Relaxed structures from a DFT study of these cases:
- a Ga dangling bond (backed by three N) with added F near the interface of SiO2 on the polar faces of Al0.25Ga0.75N
- a Ga dangling bond (backed by three N) near the interface of SiO2 on the polar faces of Al0.25Ga0.75N

They can include metastable forms and reference structures, such as a clean host or a free molecule. Learned potentials proposed many of the starting structures, and made any amorphous part.

A periodic cell (Al20FGa59H5N75O73Si33, charge -1, net moment 1 μB), relaxed in HSE06:
266
Lattice="11.4786 0 0 -0.4415 11.4701 0 0.8757 -0.6175 24.9292" pbc="T T T"
N 2.283 8.833 0.436
N 8.475 7.174 0.482
N 4.602 11.054 0.584
N 9.381 4.15 0.674
N 6.221 4.883 0.735
N 3.277 5.707 0.705
N 0.142 6.437 0.692
N 5.405 7.923 0.677
N 1.013 3.382 0.84
N 10.735 9.555 0.833
N 7.761 10.313 0.84
N 1.858 0.404 0.863
N 10.35 1.128 0.926
N 7.202 1.895 0.865
N 4.113 2.684 0.947
Ga 8.009 5.401 1.245
Ga 10.274 7.704 1.226
Ga 4.075 9.289 1.21
Ga 3.722 0.837 1.312
Ga 11.134 4.689 1.329
Ga 1.902 7.023 1.256
Ga 7.199 8.503 1.304
Al 1.031 10.054 1.274
Ga 6.77 0.076 1.35
Ga 8.989 2.387 1.403
Ga 2.767 3.963 1.415
Al 5 6.163 1.365
Al 9.466 10.846 1.428
Al 0.571 1.645 1.456
Ga 5.887 3.162 1.496
N 8.01 5.438 3.228
N 1.949 7 3.234
N 10.249 7.707 3.196
N 7.135 8.472 3.245
N 4.084 9.214 3.203
N 1.077 9.97 3.185
N 6.749 0.077 3.293
N 3.702 0.842 3.278
N 0.603 1.632 3.314
N 8.948 2.394 3.34
N 2.783 3.985 3.343
N 11.145 4.678 3.268
N 4.983 6.206 3.26
N 9.42 10.781 3.296
N 5.884 3.195 3.402
Ga 1.925 0.313 3.871
Ga 10.298 1.11 3.919
Ga 4.096 2.644 3.941
Ga 1.007 3.427 3.938
Ga 9.368 4.199 3.917
Al 6.294 4.965 3.915
Al 3.239 5.735 3.894
Ga 0.139 6.468 3.862
Ga 8.489 7.209 3.887
Al 5.398 7.974 3.857
Al 2.36 8.745 3.866
Ga 10.757 9.486 3.852
Ga 7.636 10.261 3.907
Ga 4.548 11.006 3.913
Ga 7.184 1.862 3.962
N 1.909 0.319 5.81
N 10.289 1.093 5.847
N 6.293 4.957 5.803
N 3.208 5.736 5.785
N 0.156 6.434 5.821
N 8.495 7.229 5.832
N 5.386 8.007 5.76
N 2.377 8.722 5.778
N 10.745 9.49 5.793
N 7.161 1.824 5.89
N 4.083 2.633 5.873
N 0.969 3.429 5.861
N 9.413 4.199 5.855
N 7.596 10.292 5.856
N 4.569 10.991 5.87
Ga 8.954 2.381 6.445
Al 11.156 4.682 6.445
Al 1.901 6.963 6.395
Al 4.111 9.231 6.437
Ga 1.028 10.003 6.441
Ga 9.404 10.759 6.439
Al 6.738 0.069 6.471
Ga 3.669 0.825 6.471
Ga 0.586 1.606 6.455
Ga 5.865 3.172 6.483
Ga 2.754 3.949 6.457
Ga 8.047 5.446 6.506
Ga 4.975 6.23 6.503
Ga 10.277 7.72 6.456
Ga 7.144 8.489 6.486
N 11.153 4.646 8.318
N 1.903 6.936 8.267
N 4.146 9.202 8.338
N 6.732 0.086 8.359
N 3.636 0.861 8.424
N 0.612 1.553 8.389
N 8.946 2.363 8.356
N 5.83 3.206 8.43
N 2.783 3.904 8.383
N 7.997 5.418 8.447
N 10.247 7.736 8.393
N 7.103 8.46 8.44
N 1.03 10.052 8.392
N 9.407 10.74 8.369
N 5.02 6.224 8.483
Al 4.082 2.661 8.94
Ga 0.125 6.444 8.95
Ga 2.347 8.703 8.922
Al 1.905 0.327 9.002
Ga 10.274 1.077 8.957
Ga 7.177 1.89 9.01
Ga 1.003 3.37 9.019
Ga 9.385 4.149 9.001
Ga 7.626 10.258 8.991
Ga 4.535 11.002 8.993
Al 6.279 4.934 9.132
Ga 3.215 5.689 9.064
Ga 8.479 7.21 9.093
Al 5.39 7.983 9.141
Ga 10.741 9.498 9.066
N 4.056 2.676 10.786
N 0.149 6.441 10.837
N 2.335 8.65 10.817
N 1.924 0.331 10.943
N 10.261 1.088 10.857
N 7.229 1.891 10.946
N 9.389 4.081 10.905
N 7.659 10.27 10.905
N 0.963 3.271 10.954
N 3.163 5.697 11.004
N 8.466 7.203 11.027
N 4.505 10.99 10.977
N 6.273 4.905 11.083
N 5.316 8.057 11.119
N 10.783 9.538 11.079
Ga 3.717 0.923 11.351
Ga 6.756 0.098 11.498
Al 0.513 1.51 11.52
Al 8.991 2.349 11.531
Ga 11.166 4.65 11.475
Al 1.828 6.935 11.495
Ga 1.147 9.975 11.509
Ga 9.4 10.801 11.53
Ga 5.798 3.063 11.587
Ga 2.715 3.88 11.644
Al 3.902 9.293 11.638
Ga 8.115 5.375 11.66
Ga 10.305 7.658 11.746
Ga 7.18 8.518 11.675
Ga 4.917 6.195 11.785
O 11.697 0.927 13.137
O 5.195 2.115 13.095
F 1.728 7.169 13.138
O 2.789 9.699 13.1
O 9.31 2.145 13.225
H 2.746 3.73 13.168
O 11.303 5.038 13.225
O 6.912 -0.067 13.266
O 8.626 5.22 13.388
O 7.508 8.93 13.438
O 4.98 6.107 13.619
O 9.06 11.058 13.727
Si 10.296 1.094 13.928
Si 7.474 10.423 14.019
Si 10.034 5.229 14.165
Si 5.288 2.396 14.684
Si 3.065 9.364 14.706
O 6.43 3.555 14.855
O 3.614 7.891 14.937
Si 4.241 6.415 15.015
O 4.265 10.396 14.966
O 10.066 6.597 15.092
O 3.797 2.807 15.172
O 10.169 4.064 15.281
O 3.044 5.331 15.275
O 10.677 1.509 15.443
O 6.899 10.504 15.54
O 5.76 1.184 15.642
O 1.204 3.307 15.662
Si 2.735 3.838 15.814
O 1.844 9.567 15.767
Si 5.399 11.065 15.877
Si 11.123 2.993 15.984
O 7.822 5.594 15.986
Si 7.205 4.083 16.163
Si 9.004 6.699 16.289
O 5.197 6.472 16.368
O 8.664 8.289 16.534
O 10.919 9.704 16.68
O 8.231 2.989 16.768
Si 0.982 9.427 17.136
O 6.07 4.22 17.319
O 3.01 3.848 17.391
Si 9.476 9.418 17.374
O 4.989 10.662 17.383
O 10.724 3.038 17.569
Si 5.689 5.734 17.738
O 9.561 6.239 17.746
O 8.598 10.756 17.668
O 1.089 7.98 17.916
Si 9.178 2.966 18.087
O 1.472 10.568 18.207
O 7.008 6.289 18.558
Si 3.176 4.653 18.753
O 4.456 5.65 18.774
Si 5.431 -0.391 18.935
O 8.982 1.606 18.919
Si 8.535 5.8 18.924
O 9.877 8.926 18.869
Si 8.514 0.074 19.006
O 1.88 5.595 18.974
O 4.519 0.939 19.133
O 8.719 4.192 19.059
O 6.943 0.021 19.256
Si 1.427 7.115 19.267
Si 1.718 -0.346 19.727
O 3.401 3.466 19.816
O 4.503 9.782 19.804
O 2.115 1.207 19.937
O 2.661 7.865 19.986
Si 3.592 1.89 20.075
Si 9.991 9.856 20.195
O 11.228 10.881 20.157
O 8.995 6.504 20.298
O 11.648 6.93 20.298
O 8.701 10.803 20.306
Si 3.309 9.153 20.707
O 2.182 10.307 20.785
Si 10.253 7.151 21.075
O 10.105 8.742 21.339
O 4.319 1.91 21.514
O 5.776 -0.243 22.1
O 3.643 8.689 22.238
Si 5.225 1.168 22.599
O 10.131 6.486 22.584
O 5.353 4.212 23.21
O 1.57 7.305 23.23
O 6.144 8.637 23.162
O 11.47 4.275 23.281
O 2.752 4.704 23.33
O 6.414 1.948 23.379
O 10.194 1.919 23.371
O 8.771 4.102 23.371
O 7.4 6.262 23.386
O 1.532 0.87 23.504
O 4.671 6.617 23.535
Si 2.699 8.382 23.541
Ga 6.003 10.373 23.53
O 8.188 -0.563 23.577
O 8.722 8.335 23.556
O 10.319 10.351 23.635
O 4.108 0.652 23.734
Ga 7.008 3.721 23.719
Ga 1.187 5.568 23.67
Si 8.955 6.753 23.672
O 1.993 9.859 23.669
Si 10.197 3.461 23.789
Si 4.199 5.081 23.834
Si 6.146 7.234 23.833
Ga 11.265 0.593 23.88
Si 2.701 -0.062 24.036
Si 8.847 9.856 24.005
H 1.915 2.74 24.747
H 11.556 9.037 24.744
H 8.039 1.246 24.771
H 5.089 2.1 24.865

A periodic cell (Al20FGa59H5N75O73Si33, charge -2), relaxed in HSE06:
266
Lattice="11.4786 0 0 -0.4415 11.4701 0 0.8757 -0.6175 24.9292" pbc="T T T"
N 2.274 8.838 0.427
N 8.468 7.181 0.479
N 4.594 11.056 0.573
N 9.372 4.155 0.66
N 6.215 4.888 0.722
N 3.271 5.711 0.692
N 0.133 6.441 0.679
N 5.4 7.927 0.667
N 1.005 3.387 0.827
N 10.727 9.56 0.822
N 7.753 10.318 0.827
N 1.848 0.407 0.854
N 10.342 1.133 0.913
N 7.194 1.9 0.851
N 4.105 2.689 0.938
Ga 8.002 5.405 1.242
Ga 1.894 7.026 1.249
Ga 10.268 7.709 1.223
Ga 4.068 9.292 1.206
Ga 6.763 0.082 1.344
Ga 3.714 0.842 1.306
Ga 11.126 4.693 1.321
Ga 7.191 8.509 1.301
Al 1.021 10.058 1.272
Al 0.562 1.651 1.449
Ga 8.98 2.392 1.394
Ga 2.758 3.968 1.409
Al 4.993 6.168 1.359
Al 9.458 10.851 1.421
Ga 5.879 3.167 1.489
N 8 5.444 3.216
N 4.975 6.211 3.248
N 1.941 7.005 3.22
N 10.24 7.713 3.184
N 7.125 8.477 3.235
N 4.076 9.219 3.191
N 1.068 9.975 3.175
N 6.738 0.084 3.28
N 3.693 0.848 3.266
N 0.594 1.639 3.302
N 8.938 2.401 3.325
N 2.775 3.992 3.331
N 11.136 4.683 3.253
N 9.41 10.788 3.283
N 5.875 3.202 3.39
Ga 1.916 0.319 3.867
Ga 10.288 1.118 3.912
Ga 4.087 2.651 3.937
Ga 0.998 3.435 3.933
Ga 9.359 4.205 3.912
Al 6.285 4.971 3.912
Al 3.231 5.741 3.891
Ga 0.13 6.474 3.859
Ga 8.481 7.215 3.884
Al 5.39 7.979 3.854
Al 2.351 8.75 3.86
Ga 10.746 9.491 3.851
Ga 7.625 10.268 3.902
Ga 4.538 11.012 3.909
Ga 7.174 1.869 3.958
N 5.376 8.013 5.749
N 1.898 0.328 5.798
N 10.276 1.105 5.83
N 0.96 3.439 5.849
N 9.404 4.208 5.841
N 6.285 4.964 5.793
N 3.2 5.742 5.774
N 0.148 6.44 5.807
N 8.485 7.236 5.818
N 2.369 8.728 5.762
N 10.732 9.496 5.782
N 7.58 10.3 5.839
N 7.15 1.832 5.879
N 4.075 2.64 5.863
N 4.557 10.997 5.859
Ga 0.572 1.617 6.449
Ga 8.943 2.393 6.444
Al 11.146 4.692 6.445
Al 1.893 6.969 6.394
Al 4.1 9.235 6.437
Ga 1.019 10.007 6.435
Ga 9.388 10.77 6.428
Al 6.726 0.077 6.468
Ga 3.658 0.832 6.469
Ga 5.856 3.182 6.487
Ga 2.744 3.956 6.457
Ga 8.039 5.456 6.511
Ga 4.968 6.236 6.505
Ga 10.267 7.721 6.46
Ga 7.136 8.495 6.488
N 6.713 0.099 8.348
N 8.931 2.377 8.347
N 11.141 4.652 8.307
N 1.899 6.946 8.254
N 4.135 9.207 8.331
N 9.379 10.758 8.342
N 3.624 0.87 8.414
N 0.595 1.564 8.373
N 5.819 3.216 8.426
N 2.774 3.909 8.375
N 7.989 5.424 8.438
N 10.236 7.733 8.38
N 7.094 8.47 8.428
N 1.021 10.057 8.373
N 5.016 6.23 8.473
Al 4.073 2.671 8.943
Ga 2.334 8.706 8.925
Al 1.885 0.336 8.981
Ga 10.256 1.088 8.951
Ga 7.166 1.899 9.013
Ga 0.989 3.384 9.021
Ga 9.377 4.163 9.009
Ga 0.118 6.453 8.985
Ga 10.707 9.501 9.046
Ga 7.606 10.266 8.986
Ga 4.522 11.004 8.993
Al 6.278 4.947 9.143
Ga 3.207 5.698 9.062
Ga 8.475 7.218 9.132
Al 5.385 7.988 9.145
N 10.236 1.123 10.846
N 4.052 2.673 10.787
N 0.196 6.408 10.839
N 2.31 8.667 10.827
N 1.907 0.344 10.916
N 7.217 1.899 10.944
N 0.962 3.268 10.947
N 9.382 4.099 10.91
N 7.627 10.286 10.897
N 3.185 5.695 10.99
N 8.4 7.201 11.027
N 10.741 9.611 10.983
N 4.489 10.992 10.971
N 6.267 4.902 11.089
N 5.291 8.064 11.107
Ga 3.692 0.916 11.317
Ga 1.059 9.982 11.391
Ga 6.736 0.108 11.502
Al 0.496 1.52 11.505
Al 8.978 2.374 11.535
Ga 11.171 4.677 11.472
Al 1.831 6.923 11.502
Ga 9.378 10.82 11.482
Ga 5.791 3.074 11.59
Ga 2.706 3.89 11.636
Ga 8.119 5.41 11.671
Ga 7.168 8.514 11.665
Al 3.89 9.286 11.655
Ga 4.919 6.202 11.784
Ga 10.328 7.729 12.134
O 11.685 0.939 13.123
O 5.221 2.145 13.114
O 9.292 2.146 13.23
H 2.755 3.737 13.162
O 11.312 4.957 13.248
F 1.913 7.054 13.16
O 2.923 9.62 13.155
O 6.893 -0.046 13.274
O 8.628 5.205 13.409
O 7.447 8.943 13.436
O 4.987 6.133 13.628
O 9.046 11.062 13.718
Si 10.285 1.09 13.915
Si 7.465 10.436 14.007
Si 10.043 5.203 14.173
Si 5.307 2.399 14.7
Si 3.121 9.334 14.752
O 6.436 3.565 14.902
Si 4.271 6.396 15.04
O 10.099 6.547 15.141
O 3.66 7.877 15.089
O 4.27 10.405 15.07
O 3.808 2.781 15.192
O 10.161 4.036 15.302
O 3.075 5.309 15.299
O 10.683 1.488 15.435
O 6.932 10.521 15.545
O 5.791 1.196 15.667
O 1.215 3.291 15.669
Si 2.747 3.817 15.82
O 1.847 9.547 15.766
Si 5.882 -0.391 15.911
Si 11.131 2.969 15.979
O 7.853 5.557 16.05
Si 7.23 4.048 16.21
Si 9.037 6.665 16.326
O 5.253 6.402 16.384
O 8.681 8.255 16.564
O 10.919 9.703 16.708
O 8.25 2.94 16.803
Si 0.991 9.42 17.13
O 3.017 3.824 17.403
O 6.113 4.172 17.389
Si 9.479 9.396 17.397
O 5.088 10.682 17.435
O 10.754 3.004 17.575
O 8.585 10.722 17.715
Si 5.724 5.694 17.768
O 9.595 6.226 17.791
O 1.092 7.979 17.93
Si 9.215 2.934 18.108
O 1.492 10.563 18.202
O 7.033 6.256 18.606
Si 3.189 4.644 18.753
O 4.475 5.632 18.788
O 9.889 8.903 18.892
Si 5.472 -0.382 18.98
O 9.035 1.579 18.956
O 1.899 5.593 18.971
Si 8.564 5.772 18.955
Si 8.536 0.058 19.054
O 8.761 4.163 19.082
O 4.538 0.936 19.159
Si 1.444 7.11 19.27
O 6.97 0.046 19.351
Si 1.735 -0.351 19.717
O 3.403 3.465 19.83
O 4.529 9.779 19.824
O 2.122 1.203 19.93
O 2.679 7.863 19.99
Si 3.596 1.889 20.081
Si 10.019 9.836 20.21
O 11.248 10.869 20.153
O 9.021 6.477 20.333
O 11.676 6.906 20.314
O 8.729 10.778 20.347
Si 3.325 9.152 20.711
O 2.201 10.309 20.78
Si 10.283 7.134 21.092
O 10.153 8.726 21.356
O 4.308 1.914 21.529
O 5.765 -0.242 22.102
O 3.645 8.692 22.245
Si 5.219 1.168 22.604
O 10.154 6.484 22.61
O 6.149 8.637 23.149
O 5.348 4.211 23.2
O 1.566 7.308 23.219
O 11.472 4.266 23.268
O 2.748 4.713 23.316
O 6.411 1.949 23.377
O 10.188 1.92 23.356
O 8.765 4.098 23.352
O 7.405 6.266 23.38
O 1.527 0.874 23.49
O 4.675 6.616 23.522
O 8.724 8.34 23.541
Si 2.69 8.387 23.54
Ga 5.996 10.37 23.528
O 8.18 -0.561 23.564
O 10.311 10.358 23.621
O 4.102 0.651 23.736
Ga 7.005 3.724 23.714
Ga 1.179 5.57 23.661
Si 8.957 6.76 23.673
O 1.98 9.863 23.656
Si 10.191 3.462 23.777
Si 4.196 5.083 23.825
Si 6.147 7.236 23.825
Ga 11.26 0.598 23.871
Si 2.691 -0.06 24.031
Si 8.841 9.861 23.994
H 1.907 2.745 24.734
H 11.55 9.042 24.733
H 8.029 1.25 24.758
H 5.081 2.107 24.857

A periodic cell (Al20FGa59H6N75O73Si33, charge -1), relaxed in r2SCAN:
267
Lattice="11.4786 0 0 -0.4415 11.4701 0 0.8757 -0.6175 24.9292" pbc="T T T"
N 2.292 8.834 0.426
N 8.495 7.165 0.475
N 4.619 11.056 0.556
N 9.4 4.146 0.67
N 6.242 4.881 0.728
N 3.288 5.712 0.702
N 0.16 6.437 0.697
N 5.421 7.922 0.662
N 1.864 0.407 0.837
N 7.223 1.898 0.843
N 1.029 3.389 0.835
N 10.759 9.553 0.822
N 7.787 10.318 0.814
N 10.371 1.132 0.903
N 4.13 2.702 0.924
Ga 10.293 7.706 1.23
Ga 4.092 9.292 1.202
Ga 6.791 0.078 1.33
Ga 3.733 0.853 1.273
Ga 11.149 4.692 1.339
Ga 8.029 5.396 1.251
Ga 1.919 7.028 1.267
Ga 7.22 8.507 1.292
Al 1.052 10.059 1.282
Al 0.588 1.652 1.448
Ga 9.007 2.382 1.403
Ga 2.781 3.97 1.42
Al 5.017 6.16 1.359
Al 9.493 10.849 1.41
Ga 5.908 3.158 1.494
N 3.702 0.873 3.23
N 8.033 5.439 3.233
N 5.004 6.194 3.247
N 1.974 7.015 3.249
N 10.278 7.718 3.202
N 7.166 8.473 3.227
N 4.109 9.22 3.185
N 1.111 9.98 3.191
N 6.773 0.078 3.266
N 0.62 1.647 3.307
N 8.966 2.395 3.341
N 2.8 3.999 3.348
N 11.164 4.688 3.28
N 9.47 10.795 3.271
N 5.909 3.192 3.402
Al 5.424 7.968 3.839
Ga 1.946 0.331 3.87
Ga 10.322 1.118 3.926
Ga 4.115 2.652 3.937
Ga 1.027 3.433 3.945
Ga 9.386 4.199 3.928
Al 6.317 4.963 3.918
Al 3.262 5.746 3.904
Ga 0.166 6.48 3.877
Ga 8.515 7.216 3.887
Al 2.399 8.763 3.89
Ga 10.789 9.5 3.86
Ga 7.681 10.273 3.883
Ga 4.549 11.038 3.872
Ga 7.201 1.847 3.978
N 5.412 7.946 5.711
N 1.907 0.349 5.814
N 6.331 4.946 5.814
N 3.223 5.752 5.805
N 0.194 6.448 5.848
N 8.545 7.221 5.836
N 2.433 8.742 5.815
N 10.801 9.503 5.807
N 7.717 10.313 5.794
N 4.499 11.096 5.778
N 10.32 1.122 5.858
N 7.18 1.801 5.91
N 4.1 2.673 5.876
N 0.99 3.447 5.875
N 9.439 4.2 5.872
Al 1.939 6.995 6.424
Ga 9.454 10.78 6.429
Al 6.734 0.007 6.506
Ga 3.669 0.866 6.456
Ga 0.603 1.629 6.471
Ga 8.961 2.379 6.461
Ga 5.898 3.161 6.491
Ga 2.773 3.969 6.456
Al 11.179 4.695 6.453
Ga 8.079 5.452 6.52
Ga 5.011 6.231 6.484
Ga 10.31 7.739 6.458
Ga 7.192 8.496 6.478
Al 4.217 9.288 6.479
Ga 1.082 10.025 6.452
F 5.843 9.822 7.156
N 11.182 4.662 8.34
N 1.914 6.949 8.331
N 3.659 0.891 8.43
N 0.64 1.578 8.418
N 8.98 2.393 8.384
N 2.806 3.92 8.397
N 10.284 7.759 8.411
N 1.041 10.094 8.427
N 9.424 10.77 8.38
N 6.768 0.201 8.461
N 5.856 3.244 8.451
N 8.04 5.431 8.479
N 5.054 6.247 8.497
N 7.184 8.423 8.518
N 4.071 9.205 8.464
Al 4.114 2.676 8.942
Ga 0.118 6.453 8.945
Al 1.947 0.365 9.037
Ga 10.298 1.1 8.973
Ga 1.03 3.388 9.036
Ga 9.42 4.162 9.024
Ga 3.271 5.689 9.033
Ga 2.322 8.744 8.961
Ga 7.636 10.28 9.005
Ga 4.554 11.042 9.041
Ga 7.211 1.95 9.061
Al 6.315 4.961 9.133
Ga 8.533 7.219 9.136
Ga 10.755 9.536 9.062
Al 5.414 8.012 9.158
N 4.083 2.724 10.788
N 10.294 1.121 10.886
N 9.433 4.103 10.942
N 0.146 6.476 10.874
N 2.322 8.674 10.91
N 7.682 10.291 10.935
N 1.977 0.384 10.995
N 7.258 1.938 11.018
N 0.992 3.305 10.987
N 3.2 5.718 11.032
N 4.524 11.027 11.044
N 6.312 4.939 11.106
N 8.549 7.232 11.087
N 10.807 9.575 11.073
Al 1.862 6.937 11.217
N 5.338 8.079 11.17
Ga 6.787 0.124 11.529
Ga 3.788 0.994 11.493
Ga 11.196 4.666 11.523
Ga 9.421 10.831 11.517
Al 0.546 1.538 11.561
Al 9.021 2.374 11.579
Ga 5.815 3.091 11.595
Ga 1.149 10.052 11.569
Ga 2.747 3.887 11.659
Ga 8.159 5.401 11.679
Ga 7.218 8.538 11.695
Al 3.93 9.335 11.666
Ga 4.973 6.22 11.806
Ga 10.337 7.737 11.757
O 5.08 1.996 13.052
O 2.704 9.766 13.135
O 11.729 0.958 13.188
H 2.788 3.778 13.18
O 6.955 -0.056 13.306
O 9.331 2.142 13.272
O 11.39 5.123 13.271
H 10.599 7.863 13.264
O 8.689 5.23 13.401
O 7.536 8.918 13.47
O 4.987 6.033 13.64
O 9.101 11.04 13.764
Si 10.312 1.079 13.969
Si 7.517 10.416 14.046
Si 10.086 5.226 14.197
O 3.277 7.7 14.647
Si 5.22 2.277 14.654
Si 3.026 9.287 14.692
O 6.397 3.419 14.79
O 4.423 10.033 14.944
Si 4.146 6.361 14.972
O 3.748 2.719 15.167
O 10.101 6.551 15.174
O 10.166 4.007 15.253
O 3.001 5.236 15.265
O 10.645 1.456 15.508
O 5.626 1.022 15.58
O 6.949 10.486 15.576
O 1.168 3.236 15.699
Si 2.702 3.749 15.833
O 1.903 9.563 15.829
O 7.762 5.591 15.913
Si 5.403 10.922 15.868
Si 11.081 2.95 16.024
Si 7.136 4.074 16.082
O 5.056 6.586 16.342
Si 8.96 6.671 16.293
O 8.649 8.269 16.531
O 10.928 9.67 16.652
O 8.148 3.007 16.759
O 5.939 4.272 17.166
Si 0.978 9.404 17.164
O 2.99 3.78 17.404
Si 9.482 9.4 17.358
O 4.924 10.575 17.366
O 10.641 3.057 17.595
O 8.619 10.75 17.648
Si 5.599 5.772 17.671
O 9.483 6.184 17.751
O 1.077 7.941 17.907
Si 9.085 2.969 18.093
O 1.446 10.543 18.242
O 6.929 6.29 18.498
O 4.396 5.648 18.735
Si 3.14 4.618 18.753
Si 5.388 -0.445 18.916
O 8.901 1.594 18.9
Si 8.44 5.789 18.929
O 9.893 8.916 18.855
Si 8.485 0.045 18.982
O 1.835 5.549 18.963
O 4.492 0.9 19.107
O 8.593 4.175 19.076
O 6.911 -0.047 19.197
Si 1.387 7.073 19.27
Si 1.697 -0.361 19.765
O 3.401 3.447 19.824
O 4.463 9.734 19.792
O 2.106 1.191 19.959
O 2.61 7.827 20.007
Si 3.592 1.864 20.076
Si 9.972 9.843 20.195
O 11.201 10.882 20.184
O 8.911 6.512 20.289
O 11.584 6.882 20.262
O 8.669 10.778 20.285
Si 3.281 9.115 20.72
O 2.162 10.281 20.813
Si 10.202 7.124 21.06
O 10.08 8.718 21.328
O 4.352 1.892 21.494
O 5.785 -0.271 22.069
O 3.651 8.655 22.237
Si 5.255 1.146 22.585
O 10.117 6.447 22.558
O 6.163 8.622 23.125
O 5.349 4.164 23.226
O 1.556 7.304 23.219
O 6.46 1.922 23.347
O 11.485 4.27 23.27
O 2.756 4.698 23.318
O 10.204 1.912 23.35
O 8.785 4.094 23.358
O 7.407 6.244 23.376
O 8.209 -0.578 23.529
O 1.548 0.873 23.456
O 4.69 6.593 23.512
O 8.749 8.319 23.544
Si 2.694 8.376 23.543
Ga 6.022 10.357 23.511
O 1.997 9.859 23.636
O 10.343 10.348 23.589
O 4.127 0.645 23.717
Ga 7.025 3.705 23.721
Ga 1.194 5.565 23.677
Si 8.963 6.732 23.67
Si 10.212 3.453 23.783
Si 4.205 5.065 23.834
Si 6.156 7.226 23.818
Ga 11.284 0.592 23.862
Si 2.709 -0.062 24.011
Si 8.872 9.849 23.976
H 8.063 1.258 24.747
H 1.932 2.764 24.739
H 11.591 9.019 24.729
H 5.1 2.147 24.842
